Relaxed structures from a DFT study of these cases:
- an O vacancy with added 2 H near the interface of amorphous HfO2 on amorphous In3GaZn2O8
- an O vacancy near the interface of amorphous HfO2 on amorphous In3GaZn2O8

They can include metastable forms and reference structures, such as a clean host or a free molecule. Learned potentials proposed many of the starting structures, and made any amorphous part.

A periodic cell (Ga10H2Hf40In30O159Zn20, charge +2), relaxed in r2SCAN:
261
Lattice="11 0 0 0 11 0 0 0 26.6804" pbc="T T T"
H 8.089 1.337 0.052
O 4.45 5.61 0.309
In 1.833 9.174 0.261
O 4.092 0.201 0.554
O 3.624 8.247 0.625
Ga 0.887 4.127 0.718
O 10.527 5.482 0.92
In 9.629 1.95 0.95
Zn 4.86 1.9 1.098
O 0.409 7.861 1.137
O 6.86 9.947 1.169
O 7.022 5.487 1.543
O 8.844 7.545 1.642
Zn 6.91 7.623 1.55
In 9.877 9.425 1.738
O 0.889 10.301 1.82
O 0.552 2.71 1.947
O 1.993 5.117 1.914
In 3.759 6.534 2.034
In 4.782 9.693 1.955
O 6.403 2.297 2.347
O 9.216 0.326 2.386
Zn 7.236 0.417 2.379
In 1.812 1.075 2.404
Zn 5.953 4.153 2.373
In 8.912 5.368 2.367
Ga 0.787 6.492 2.386
O 3.542 2.271 2.55
O 9.101 3.259 2.75
O 5.354 7.763 2.757
O 2.2 7.395 3.186
O 3.14 10.491 3.163
Zn 3.052 3.96 3.349
O 4.672 5.096 3.427
O 5.783 10.811 3.58
O 10.563 5.976 3.656
In 1.614 9.229 3.804
Zn 7.688 2.525 3.929
O 10.388 9.15 3.878
Zn 4.299 0.977 3.951
In 10.966 3.526 4.01
O 0.661 1.343 4.272
O 7.95 5.713 4.268
In 9.928 0.15 4.527
In 5.779 6.661 4.649
In 9.261 7.457 4.66
O 7.303 8.207 4.74
O 1.837 4.066 4.789
O 8.004 0.768 4.876
In 6.622 9.995 5.356
O 3.466 1.434 5.559
O 7.019 3.163 5.639
O 9.768 3.702 5.653
O 3.845 6.971 5.669
O 1.856 9.278 5.844
Ga 8.073 4.716 5.873
In 1.521 1.199 6.286
In 2.608 5.338 6.263
O 6.319 5.589 6.348
O 4.746 9.767 6.363
O 10.663 0.075 6.508
O 9.867 7.997 6.55
Ga 3.389 8.495 6.597
In 7.624 1.502 6.935
Zn 5.483 3.639 6.876
Ga 4.242 0.463 6.959
Zn 0.308 9.192 7.017
O 7.508 10.422 7.185
O 5.572 1.621 7.405
O 3.823 4.292 7.515
O 8.808 5.354 7.467
O 0.99 5.599 7.476
In 10.572 4.03 7.686
O 2.705 0.323 7.921
O 0.841 2.308 7.941
Ga 9.125 7.099 7.943
O 9.078 2.369 8.067
Zn 6.342 6.105 8.176
O 2.884 8.104 8.324
In 10.283 0.605 8.568
O 7.513 7.614 8.726
O 6.331 4.113 8.777
O 0.489 9.796 8.872
Zn 1.457 6.756 9.002
In 7.023 9.732 9.083
O 10.398 7.066 9.281
Zn 5.427 1.36 9.44
Zn 2.106 1.978 9.39
In 2.623 9.827 9.543
In 4.313 4.483 9.579
O 4.975 10.423 9.567
O 7.295 1.229 9.681
In 8.014 3.4 9.742
O 9.048 10.061 9.724
O 10.048 4.277 9.799
O 5.275 6.446 9.827
O 3.978 2.466 9.886
O 2.643 5.672 10.24
Ga 10.499 8.829 10.267
O 10.433 1.231 10.515
O 1.323 8.042 10.716
O 2.312 0.485 10.756
Ga 9.798 5.943 10.778
In 7.006 7.103 10.998
O 7.999 5.293 11.147
In 3.759 7.228 11.086
In 8.525 0.601 11.245
O 1.649 2.987 11.199
O 6.644 9.13 11.157
O 9.158 7.692 11.337
Ga 5.147 10.156 11.547
In 10.601 3.063 11.588
O 3.544 9.184 11.584
O 8.491 2.724 11.748
Zn 0.757 0.408 11.851
In 3.563 1.938 11.944
O 4.057 4.097 12.078
In 2.032 4.815 12.112
O 10.8 9.718 12.085
O 5.437 0.906 12.222
O 10.871 5.277 12.175
O 5.39 6.789 12.536
In 1.335 8.366 12.796
Zn 8.047 4.245 12.875
O 8.069 10.733 13.032
O 10.801 1.531 13.147
In 9.124 8.825 13.11
Ga 4.998 5.12 13.244
O 2.587 6.615 13.202
O 2.598 1.011 13.58
O 5.195 9.867 13.674
O 6.398 4.089 13.768
O 10.702 7.534 13.89
O 1.212 3.945 13.956
Zn 5.858 8.062 13.991
O 7.713 7.73 14.075
Hf 6.368 0.407 14.211
Zn 3.373 10.381 14.34
O 9.192 4.62 14.387
Hf 10.968 5.613 14.366
Zn 9.753 0.728 14.645
Hf 1.162 2.049 14.681
O 2.229 8.779 14.697
O 4.331 5.291 14.989
O 5.192 1.915 15.063
Hf 3.152 6.974 15.322
O 8.092 0.34 15.409
O 0.467 10.96 15.368
Zn 8.284 6.726 15.552
O 10.39 2.42 15.657
Hf 5.826 3.866 15.733
O 4.893 7.984 15.683
O 1.484 5.93 15.821
O 2.447 2.388 16.222
O 5.848 10.752 16.185
O 7.489 2.749 16.34
O 9.989 5.95 16.259
O 3.101 10.715 16.309
Hf 9.218 3.872 16.385
O 6.997 5.396 16.354
Hf 1.332 9.731 16.617
Hf 4.346 1.198 16.821
O 7.641 7.914 17.067
Hf 5.824 8.935 17.225
Hf 7.804 0.866 17.311
O 4.688 3.378 17.331
O 2.525 7.806 17.302
O 10.804 8.261 17.376
O 0.118 4.078 17.575
Hf 0.625 6.384 17.634
O 9.519 10.618 17.688
Hf 1.986 3.273 17.917
O 8.607 4.579 18.214
O 5.957 1.254 18.297
O 9.207 1.991 18.316
Hf 7.057 5.976 18.325
O 5.292 7.332 18.392
Hf 9.051 8.748 18.354
O 7.251 10.007 18.524
O 1.299 10.599 18.47
O 4.508 9.85 18.591
O 3.35 1.845 18.651
O 2.19 5.158 18.681
O 0.84 2.075 19.111
Hf 3.526 8.082 19.198
Hf 10.477 0.49 19.262
Hf 5.229 2.955 19.398
Hf 10.034 3.607 19.394
O 5.996 4.765 19.371
O 10.665 5.823 19.48
O 8.346 7.096 19.465
O 1.44 7.669 19.711
Hf 2.554 0.533 20.01
O 9.968 9.38 20.102
Hf 6.053 10.781 20.093
O 6.769 2.31 20.546
Hf 1.538 5.739 20.597
O 3.636 6.613 20.614
O 4.52 0.999 20.701
O 2.825 9.578 20.715
O 9.808 1.885 20.782
O 8.732 4.386 20.755
O 0.7 0.083 20.97
O 0.515 3.97 20.966
O 4.216 3.646 21.056
Hf 9.333 6.248 21.085
O 5.387 9.174 21.076
Hf 0.776 8.996 21.214
O 7.628 10.778 21.302
O 2.312 1.848 21.604
O 0.124 6.903 21.89
Hf 0.38 2.129 21.985
Hf 7.5 3.363 21.997
O 8.11 7.574 22
Hf 4.41 5.427 22.086
O 6.425 5.099 22.291
O 2.298 5.574 22.479
Hf 4.056 9.068 22.536
Hf 8.415 9.495 22.483
Hf 4.08 2.11 22.57
O 2.06 8.47 22.835
O 10.392 9.347 22.874
O 4.233 0.018 23.09
O 8.812 5.316 23.07
O 4.971 7.243 23.186
O 6.046 2.367 23.28
O 0.417 0.781 23.603
O 8.584 2.567 23.605
O 4.005 4.026 23.552
Hf 7.196 6.591 23.622
O 0.287 3.275 23.724
Hf 1.368 6.776 23.778
H 8.837 0.811 23.869
O 7.286 8.71 24.028
O 8.731 10.889 24.215
O 3.099 1.826 24.486
Hf 9.62 4.215 24.584
O 4.075 9.1 24.732
Hf 10.816 10.213 24.742
O 5.778 5.651 24.905
O 10.937 5.832 24.898
Hf 6.943 2.155 25.034
O 2.874 6.22 25.012
Hf 3.937 0.067 25.157
Hf 1.056 1.982 25.15
O 0.58 8.298 25.247
O 6.129 0.264 25.324
O 8.413 6.417 25.394
Hf 3.9 4.267 25.51
Hf 4.57 7.293 25.51
O 1.9 10.675 25.476
O 8.002 3.728 25.784
Hf 7.32 9.692 25.837
O 5.328 2.888 26.117
O 10.752 0.729 26.186
O 10.634 3.254 26.196
O 9.353 9.233 26.212
O 2.214 3.46 26.269
Hf 10.094 7.114 26.286
O 6.287 8.013 26.348
Zn 6.97 5.268 26.359

A periodic cell (Ga10H2Hf40In30O159Zn20, charge +2), relaxed in r2SCAN:
261
Lattice="11 0 0 0 11 0 0 0 26.6804" pbc="T T T"
H 8.103 1.331 0.084
In 1.82 9.184 0.248
O 4.411 5.629 0.291
O 4.098 0.13 0.584
O 3.594 8.223 0.636
Ga 0.821 4.089 0.721
O 10.455 5.465 0.898
In 9.626 1.879 0.987
O 0.375 7.794 1.132
O 6.815 9.95 1.205
Zn 4.835 1.765 1.26
O 7.066 5.383 1.439
Zn 6.897 7.53 1.643
In 9.898 9.357 1.807
O 0.876 10.261 1.799
O 0.521 2.655 1.928
O 1.942 5.066 1.918
In 3.715 6.494 2.029
In 4.763 9.626 1.994
O 8.738 7.599 2.252
O 9.212 0.263 2.428
O 6.396 2.26 2.395
Zn 5.944 4.129 2.354
In 8.892 5.298 2.406
Ga 0.758 6.449 2.412
Zn 7.234 0.36 2.458
In 1.759 1.013 2.452
O 3.481 2.195 2.629
O 9.092 3.198 2.782
O 5.31 7.696 2.8
O 2.175 7.334 3.212
O 3.103 10.422 3.212
Zn 3.024 3.915 3.372
O 4.642 5.045 3.401
O 5.749 10.748 3.628
O 10.561 5.853 3.671
In 1.644 9.146 3.932
O 10.47 9.152 3.949
Zn 4.259 0.896 4.013
Zn 7.672 2.478 3.958
In 10.942 3.527 4.038
O 0.632 1.348 4.298
O 7.876 5.634 4.264
In 9.149 7.467 4.536
In 9.921 0.129 4.563
In 5.708 6.589 4.698
O 1.827 3.996 4.833
O 7.981 0.702 4.893
O 7.187 8.111 4.926
In 6.581 9.95 5.422
O 3.448 1.399 5.606
O 6.998 3.093 5.66
O 9.734 3.67 5.683
O 3.812 6.905 5.757
Ga 8.03 4.667 5.875
O 1.864 9.134 5.972
In 1.495 1.263 6.311
In 2.576 5.266 6.319
O 6.252 5.473 6.36
O 4.713 9.727 6.443
O 10.676 0.064 6.534
O 9.814 7.953 6.464
Ga 3.41 8.416 6.727
Zn 5.444 3.57 6.896
Ga 4.204 0.427 7.018
In 7.604 1.467 6.961
Zn 0.226 9.151 7.006
O 7.51 10.395 7.222
O 5.553 1.566 7.44
O 8.732 5.339 7.477
O 0.944 5.59 7.491
O 3.773 4.19 7.555
In 10.511 4.023 7.709
O 2.644 0.335 7.941
Ga 9.083 7.103 7.89
O 0.81 2.333 7.964
O 9.054 2.332 8.094
Zn 6.43 6.016 8.171
O 2.987 8.061 8.507
In 10.266 0.579 8.592
O 7.494 7.609 8.713
O 6.328 4.026 8.79
O 0.463 9.745 8.871
Zn 1.363 6.702 9.041
In 7.004 9.712 9.112
O 10.332 7.049 9.254
Zn 2.064 2.024 9.423
Zn 5.421 1.33 9.484
In 2.556 9.892 9.544
In 4.33 4.427 9.604
O 4.919 10.402 9.582
O 7.284 1.178 9.724
O 9.036 10.043 9.75
In 8.001 3.349 9.784
O 10.018 4.257 9.813
O 5.331 6.361 9.777
O 3.96 2.423 9.906
O 2.655 5.653 10.208
Ga 10.462 8.791 10.28
O 10.425 1.234 10.528
In 3.768 7.342 10.702
O 1.252 7.953 10.723
O 2.267 0.506 10.782
Ga 9.765 5.926 10.777
In 6.98 7.073 11.042
O 6.564 9.085 11.14
O 1.635 3.011 11.197
O 7.973 5.268 11.159
In 8.539 0.579 11.28
O 9.128 7.672 11.341
In 10.598 3.066 11.632
O 3.464 9.153 11.578
Ga 5.088 10.134 11.57
O 8.485 2.702 11.79
Zn 0.726 0.384 11.879
In 3.542 1.943 11.963
O 4.048 4.087 12.065
In 2.036 4.849 12.086
O 10.79 9.69 12.081
O 5.411 0.895 12.217
O 10.858 5.276 12.165
O 5.244 6.819 12.463
In 1.347 8.344 12.789
Zn 8.077 4.254 12.906
O 8.026 10.665 13.026
In 9.112 8.791 13.126
O 10.782 1.508 13.164
Ga 4.977 5.15 13.205
O 2.297 6.508 13.4
O 2.596 0.993 13.584
O 5.165 9.85 13.642
O 6.399 4.155 13.75
O 1.208 3.91 13.93
O 10.677 7.566 13.926
Zn 5.807 8.032 13.947
O 7.661 7.646 14
Hf 6.354 0.396 14.189
Zn 3.365 10.363 14.344
O 9.25 4.638 14.385
Hf 0.056 5.648 14.365
Zn 9.774 0.717 14.693
Hf 1.171 2.046 14.676
O 2.233 8.772 14.708
O 5.218 1.936 15.047
O 4.328 5.304 14.962
O 8.078 0.394 15.387
Hf 3.13 6.957 15.352
O 0.477 10.947 15.373
Zn 8.299 6.715 15.513
O 10.419 2.415 15.673
Hf 5.833 3.9 15.709
O 4.89 7.976 15.668
O 1.525 5.85 15.908
O 5.834 10.74 16.138
O 2.474 2.386 16.202
O 10.025 5.978 16.248
O 7.504 2.8 16.33
O 3.112 10.722 16.303
Hf 9.261 3.889 16.371
O 6.979 5.437 16.352
Hf 1.354 9.732 16.624
Hf 4.346 1.213 16.789
O 7.663 7.944 17.025
Hf 5.833 8.933 17.18
Hf 7.813 0.919 17.292
O 4.681 3.417 17.309
O 2.532 7.816 17.32
O 10.821 8.29 17.368
O 0.141 4.1 17.577
Hf 0.635 6.415 17.648
O 9.517 10.658 17.648
Hf 2.02 3.307 17.884
O 5.947 1.263 18.246
O 8.636 4.624 18.189
O 9.245 2.041 18.252
Hf 7.078 5.997 18.316
Hf 9.058 8.789 18.322
O 5.318 7.355 18.391
O 7.263 10.035 18.515
O 1.318 10.639 18.467
O 3.373 1.875 18.643
O 4.532 9.872 18.554
O 2.209 5.16 18.713
O 0.892 2.117 19.106
Hf 10.505 0.528 19.21
Hf 3.577 8.123 19.242
Hf 5.242 2.963 19.353
Hf 10.065 3.643 19.372
O 6.021 4.775 19.366
O 10.694 5.857 19.486
O 8.362 7.146 19.456
O 1.476 7.697 19.731
Hf 2.544 0.605 20.028
O 10.027 9.43 20.031
Hf 6.012 10.738 20.053
O 6.829 2.297 20.424
Hf 1.557 5.754 20.592
O 3.653 6.602 20.612
O 4.534 1.003 20.694
O 9.815 1.912 20.693
O 8.744 4.462 20.704
O 2.797 9.645 20.715
O 0.684 0.145 20.973
O 0.497 3.99 20.997
O 5.275 9.097 20.968
O 4.293 3.618 21.068
Hf 9.351 6.312 21.076
Hf 0.769 9.049 21.186
O 7.479 10.715 21.416
O 2.321 1.875 21.677
Hf 7.527 3.369 21.858
O 0.151 6.945 21.896
Hf 0.333 2.139 21.996
O 8.11 7.615 22.025
Hf 4.444 5.421 22.068
O 6.462 5.093 22.272
O 2.334 5.555 22.474
Hf 4.056 9.061 22.541
Hf 4.136 2.097 22.581
Hf 8.344 9.515 22.626
O 2.079 8.501 22.825
O 10.343 9.396 22.863
O 8.878 5.364 23.041
O 4.258 0.005 23.097
O 6.228 2.214 23.189
O 8.898 2.57 23.241
O 4.975 7.222 23.169
O 0.42 0.778 23.622
O 4.114 3.999 23.556
Hf 7.218 6.537 23.608
Hf 1.417 6.796 23.73
O 0.414 3.283 23.755
O 7.229 8.61 24.12
O 8.64 10.826 24.39
O 3.18 1.847 24.545
Hf 9.687 4.172 24.48
Hf 7.537 1.647 24.555
Hf 10.748 10.247 24.731
O 0.008 5.806 24.837
O 4.116 9.088 24.752
O 5.818 5.649 24.924
O 2.908 6.213 24.986
Hf 3.999 0.062 25.181
Hf 1.104 1.939 25.172
O 0.58 8.319 25.215
O 6.165 0.241 25.308
O 7.88 3.468 25.427
O 8.486 6.277 25.411
Hf 3.824 4.309 25.494
Hf 4.623 7.284 25.541
O 1.931 10.71 25.483
Hf 7.324 9.633 25.918
O 10.75 0.702 26.197
O 10.566 3.234 26.175
Hf 10.185 7.046 26.205
H 6.145 3.067 26.311
O 2.166 3.486 26.259
Zn 7.095 5.119 26.26
O 9.315 9.07 26.346
O 5.186 2.957 26.405
O 6.314 7.936 26.47

A periodic cell (Ga10H2Hf40In30O159Zn20, charge +2), relaxed in r2SCAN:
261
Lattice="11 0 0 0 11 0 0 0 26.6804" pbc="T T T"
H 8.044 1.381 0.023
O 4.383 5.679 0.3
In 1.748 9.114 0.293
O 4.149 0.228 0.514
O 3.58 8.273 0.642
Ga 0.831 4.1 0.73
O 10.452 5.457 0.91
In 9.602 1.904 0.984
Zn 4.857 1.936 1.117
O 6.755 10.155 1.077
O 0.308 7.799 1.176
O 7.046 5.309 1.399
Zn 6.844 7.346 1.58
In 9.836 9.353 1.827
O 0.836 10.274 1.815
O 0.51 2.672 1.937
O 1.937 5.093 1.917
In 4.789 9.661 1.931
In 3.696 6.531 2.045
O 8.676 7.58 2.213
O 9.17 0.281 2.402
In 1.769 1.042 2.422
Zn 5.94 4.134 2.446
In 8.87 5.283 2.383
Ga 0.733 6.446 2.435
Zn 7.2 0.429 2.456
O 6.344 2.269 2.482
O 3.495 2.228 2.566
O 9.077 3.188 2.768
O 5.319 7.717 2.769
O 3.117 10.454 3.119
O 2.14 7.373 3.199
Zn 3.02 3.92 3.352
O 4.619 5.081 3.422
O 5.752 10.727 3.605
O 10.522 5.854 3.676
In 1.608 9.216 3.842
Zn 4.284 0.935 3.94
O 10.409 9.154 3.937
Zn 7.677 2.505 3.992
In 10.938 3.513 4.038
O 7.84 5.613 4.245
O 0.631 1.324 4.281
In 9.895 0.141 4.547
In 9.127 7.451 4.531
In 5.688 6.616 4.698
O 1.817 4.028 4.8
O 7.963 0.719 4.899
O 7.183 8.108 4.934
In 6.575 9.954 5.401
O 3.435 1.365 5.555
O 6.984 3.113 5.69
O 9.711 3.65 5.662
O 3.767 6.934 5.689
Ga 8.014 4.684 5.885
O 1.832 9.274 5.88
In 1.493 1.157 6.298
In 2.564 5.286 6.296
O 6.246 5.519 6.373
O 4.707 9.724 6.408
O 10.628 0.051 6.518
O 9.816 7.922 6.461
Ga 3.347 8.46 6.634
Zn 5.439 3.592 6.909
Ga 4.204 0.425 6.976
In 7.591 1.465 6.973
Zn 0.219 9.142 6.98
O 7.486 10.392 7.214
O 5.534 1.576 7.427
O 3.771 4.232 7.544
O 8.752 5.313 7.477
O 0.942 5.561 7.492
In 10.524 3.992 7.69
O 2.671 0.304 7.944
O 0.811 2.281 7.941
Ga 9.096 7.071 7.895
O 9.052 2.334 8.091
Zn 6.338 6.064 8.189
O 2.868 8.062 8.361
In 10.261 0.573 8.578
O 7.498 7.583 8.724
O 6.301 4.074 8.803
O 0.446 9.75 8.844
Zn 1.418 6.727 9.01
In 6.994 9.688 9.099
O 10.355 7.042 9.256
Zn 2.086 1.955 9.385
Zn 5.401 1.32 9.458
In 4.293 4.454 9.599
In 2.572 9.796 9.55
O 4.946 10.386 9.587
O 7.268 1.211 9.7
O 9.018 10.037 9.74
In 7.987 3.37 9.765
O 10.024 4.247 9.805
O 5.263 6.416 9.832
O 3.955 2.433 9.892
O 2.624 5.657 10.242
Ga 10.464 8.796 10.257
O 10.412 1.207 10.522
O 1.282 8.021 10.706
O 2.284 0.457 10.758
Ga 9.78 5.916 10.768
In 6.995 7.071 11.001
In 3.751 7.212 11.073
O 1.636 2.968 11.199
O 7.984 5.262 11.157
O 6.614 9.092 11.167
In 8.505 0.574 11.255
O 9.143 7.662 11.336
In 10.588 3.041 11.59
O 3.505 9.157 11.606
Ga 5.119 10.127 11.56
O 8.479 2.695 11.772
Zn 0.733 0.383 11.852
In 3.546 1.918 11.938
O 4.051 4.08 12.07
In 2.02 4.801 12.108
O 10.783 9.695 12.085
O 5.421 0.886 12.224
O 10.856 5.254 12.172
O 5.376 6.772 12.534
In 1.336 8.355 12.785
Zn 8.047 4.227 12.892
O 8.05 10.693 13.037
In 9.121 8.796 13.11
O 10.808 1.514 13.154
Ga 4.984 5.105 13.241
O 2.574 6.599 13.199
O 2.608 0.994 13.58
O 5.194 9.846 13.666
O 6.395 4.095 13.783
O 10.707 7.519 13.886
O 1.226 3.937 13.956
Zn 5.864 8.044 13.979
O 7.715 7.698 14.074
Hf 6.365 0.4 14.198
Zn 3.376 10.359 14.324
O 9.194 4.61 14.4
Hf 10.977 5.603 14.364
Zn 9.779 0.716 14.663
Hf 1.18 2.042 14.673
O 2.23 8.767 14.694
O 4.32 5.282 14.986
O 5.21 1.917 15.078
Hf 3.157 6.975 15.323
O 8.091 0.408 15.394
O 0.485 10.948 15.377
Zn 8.292 6.702 15.556
O 10.426 2.421 15.654
Hf 5.821 3.884 15.744
O 4.908 7.969 15.679
O 1.501 5.92 15.818
O 2.473 2.358 16.213
O 5.867 10.736 16.165
O 10.011 5.95 16.253
O 3.128 10.694 16.292
O 7.488 2.79 16.364
Hf 9.252 3.859 16.394
O 6.959 5.431 16.375
Hf 1.364 9.724 16.625
Hf 4.35 1.181 16.811
O 7.666 7.931 17.054
Hf 5.843 8.926 17.197
Hf 7.814 0.901 17.301
O 4.654 3.409 17.337
O 2.545 7.804 17.309
O 10.829 8.275 17.369
O 0.17 4.101 17.565
Hf 0.66 6.401 17.624
O 9.517 10.648 17.658
Hf 2.05 3.297 17.892
O 9.269 2.049 18.228
O 8.648 4.624 18.2
O 5.951 1.251 18.27
Hf 7.079 5.99 18.338
Hf 9.072 8.777 18.335
O 5.326 7.348 18.408
O 7.27 10.023 18.535
O 1.325 10.634 18.466
O 4.53 9.873 18.552
O 3.382 1.852 18.659
O 2.22 5.17 18.698
O 0.908 2.116 19.109
Hf 10.518 0.531 19.202
Hf 3.594 8.114 19.265
Hf 5.244 2.949 19.377
Hf 10.087 3.65 19.371
O 6.033 4.755 19.383
O 10.708 5.86 19.479
O 8.36 7.144 19.473
O 1.497 7.702 19.738
Hf 2.547 0.597 20.043
O 10.026 9.427 20.042
Hf 6.003 10.724 20.057
O 6.832 2.29 20.443
Hf 1.567 5.759 20.594
O 3.663 6.582 20.626
O 4.536 0.99 20.719
O 9.826 1.912 20.68
O 8.759 4.456 20.705
O 2.797 9.646 20.731
O 5.251 9.069 20.949
O 0.683 0.145 20.974
O 0.517 3.985 20.991
O 4.304 3.609 21.095
Hf 9.359 6.315 21.082
Hf 0.768 9.044 21.193
O 7.442 10.703 21.445
O 2.33 1.857 21.695
Hf 7.529 3.383 21.86
O 0.159 6.955 21.888
Hf 0.337 2.131 21.994
Hf 4.441 5.414 22.116
O 8.126 7.609 22.051
O 6.465 5.089 22.313
O 2.327 5.562 22.486
Hf 4.051 9.041 22.546
Hf 4.142 2.097 22.606
Hf 8.343 9.506 22.63
O 2.068 8.523 22.838
O 10.341 9.403 22.875
O 8.901 5.369 23.019
O 4.349 10.992 23.145
O 6.253 2.23 23.229
O 8.915 2.566 23.23
O 4.937 7.227 23.179
O 0.404 0.782 23.629
O 4.1 3.977 23.582
O 0.422 3.299 23.74
Hf 7.25 6.524 23.674
Hf 1.428 6.811 23.753
O 7.184 8.628 24.106
H 5.901 10.957 24.126
O 8.618 10.835 24.405
O 3.103 1.81 24.517
Hf 9.723 4.239 24.47
Hf 7.612 1.755 24.583
Hf 10.717 10.255 24.74
O 4.05 9.076 24.75
O 5.822 5.677 24.938
O 0.037 5.812 24.869
O 2.891 6.245 24.999
O 6.103 0.164 25.071
Hf 3.789 0.025 25.222
Hf 1.045 1.984 25.175
O 0.545 8.32 25.234
O 8.021 3.533 25.392
O 8.489 6.315 25.384
Hf 3.858 4.253 25.547
Hf 4.604 7.273 25.534
O 1.825 10.674 25.535
Hf 7.365 9.587 25.934
O 10.68 0.737 26.188
O 10.583 3.256 26.177
Hf 10.145 7.024 26.218
O 2.17 3.449 26.287
Zn 6.727 4.634 26.314
O 5.293 3.113 26.351
O 9.307 9.073 26.362
O 6.292 7.977 26.491
